Relaxed point defects in NiSn4 (P3121)

Each is one defect in a periodic cell, named by the atoms that it adds and removes. Nearby atoms may have rearranged, and its site needn't be the most stable one. Unless it was free, the lattice is the bulk crystal's, which may come from another functional.

One interstitial H atom (HNi9Sn36), relaxed in r2SCAN with the lattice free:
46
Lattice="0.0094 0.0065 8.7291 0.0408 11.7092 -8.7204 -10.1165 5.8209 8.7225" pbc="T T T"
Ni -0.983 9.926 -4.372
Sn -0.782 7.28 -3.721
Sn -4.141 13.159 -3.724
Sn -2.514 10.185 -2.095
Ni -4.678 11.704 -1.452
Ni -1.32 5.854 -1.446
Sn -2.108 7.991 0.015
Sn -0.319 11.113 0.012
Sn -5.491 13.843 0.003
Sn -4.099 10.287 0.79
Sn -0.798 4.426 0.861
Ni -1.062 1.768 1.426
Ni -4.362 7.61 1.461
Ni -7.74 13.484 1.459
Sn -0.001 8.752 2.107
Sn -6.499 8.85 2.342
Sn -2.748 5.839 2.923
Sn -2.452 11.717 2.908
Sn -6.095 11.828 2.892
Sn -0.015 2.943 3.72
Sn -3.34 8.788 3.752
Sn -6.76 14.694 3.755
Ni -4.392 4.079 4.366
Ni -7.752 9.904 4.411
Sn -7.578 7.241 4.99
Sn -0.343 0.489 5.789
Sn -2.117 3.702 5.818
Sn -3.672 6.383 5.822
Sn -6.988 12.213 5.831
Sn -8.848 15.369 5.843
Sn -5.48 9.521 5.856
Sn -5.89 4.342 6.647
Sn -9.267 10.232 6.61
Ni -8.071 5.808 7.26
Sn -2.551 1.497 7.897
Sn -5.906 7.329 7.926
Sn -9.233 13.187 7.929
Sn -9.092 7.91 8.482
Sn -3.651 5.327 8.727
Sn -7.001 11.147 8.744
Sn -7.578 4.407 9.548
H -7.945 8.258 9.965
Sn -3.423 2.911 10.795
Sn -9.538 5.827 11.604
Sn -5.833 5.828 11.617
Sn -9.169 11.677 11.644
